Relaxed structures: Fm-3m Ag(110) on F-43m GaAs(110)

2 cells of Ag(110) on 1 of GaAs(110), with [001] along [1-10]; the film is strained by −2.1% and −2.1% in the plane and +2.5% along its normal. The learned potential PET-MAD placed the film on the substrate, for up to three pairs of terminations. DFT then relaxed up to 6 Å on each side of the interface, with the rest of the substrate held and the rest of the film rigid, and the same atoms of each slab alone.

The interface (16 Ag, 12 As and 12 Ga atoms), relaxed in r2SCAN+rVV10:
40
Lattice="3.9949 0 0 0 5.6497 0 0 0 48" pbc="T T F"
As 3.987 1.229 6.711
Ga 1.99 2.421 7.38
Ga 3.994 0.015 8.864
As 1.995 4.246 8.964
As 3.994 1.387 10.93
Ga 1.997 2.811 10.962
Ga 0 0 12.943
As 1.998 4.237 12.943
As 0 1.412 14.941
Ga 1.998 2.825 14.941
Ga 0 0 16.938
As 1.998 4.237 16.938
As 0 1.412 18.936
Ga 1.998 2.825 18.936
Ga 0 0 20.933
As 1.998 4.237 20.933
As 0 1.412 22.931
Ga 1.998 2.825 22.931
As 1.986 4.236 24.918
Ga 3.984 5.647 24.943
Ga 1.961 2.78 26.87
As 3.963 1.386 26.972
As 2.011 4.133 28.903
Ga 3.984 5.579 28.957
Ag 1.545 2.736 30.999
Ag 1.529 5.649 31.095
Ag 3.551 1.355 32.462
Ag 3.527 4.177 32.48
Ag 1.536 2.75 33.94
Ag 1.541 5.58 33.988
Ag 3.525 1.341 35.435
Ag 3.538 4.154 35.439
Ag 1.53 2.747 36.918
Ag 1.53 5.572 36.918
Ag 3.525 1.336 38.384
Ag 3.525 4.161 38.384
Ag 1.526 2.745 39.902
Ag 1.526 5.569 39.902
Ag 3.521 1.332 41.287
Ag 3.521 4.157 41.287

The slab of F-43m GaAs(110) alone (12 As and 12 Ga atoms), relaxed in r2SCAN+rVV10:
24
Lattice="3.9949 0 0 0 5.6497 0 0 0 35.84" pbc="T T F"
As 3.987 1.229 6.694
Ga 1.99 2.421 7.363
Ga 3.994 0.015 8.847
As 1.995 4.246 8.947
As 3.994 1.387 10.913
Ga 1.997 2.811 10.945
Ga 0 0 12.927
As 1.998 4.237 12.927
As 0 1.412 14.924
Ga 1.998 2.825 14.924
Ga 0 0 16.922
As 1.998 4.237 16.922
As 0 1.412 18.919
Ga 1.998 2.825 18.919
Ga 0 0 20.916
As 1.998 4.237 20.916
As 0 1.412 22.914
Ga 1.998 2.825 22.914
As 2 4.214 24.929
Ga 0.003 5.637 24.895
As 0 1.419 26.893
Ga 1.998 2.838 26.993
Ga 3.994 5.238 28.47
As 1.997 4.048 29.146

The strained slab of Fm-3m Ag(110) alone (16 Ag atoms), relaxed in r2SCAN+rVV10:
16
Lattice="3.9949 0 0 0 5.6497 0 0 0 24" pbc="T T F"
Ag 1.498 2.727 6.888
Ag 1.498 5.553 6.889
Ag 3.498 1.315 8.278
Ag 3.498 4.14 8.274
Ag 1.502 2.727 9.796
Ag 1.502 5.551 9.798
Ag 3.5 1.314 11.26
Ag 3.5 4.139 11.262
Ag 1.503 2.727 12.743
Ag 1.503 5.552 12.743
Ag 3.498 1.316 14.209
Ag 3.498 4.141 14.209
Ag 1.499 2.724 15.727
Ag 1.499 5.549 15.727
Ag 3.494 1.312 17.112
Ag 3.494 4.137 17.112
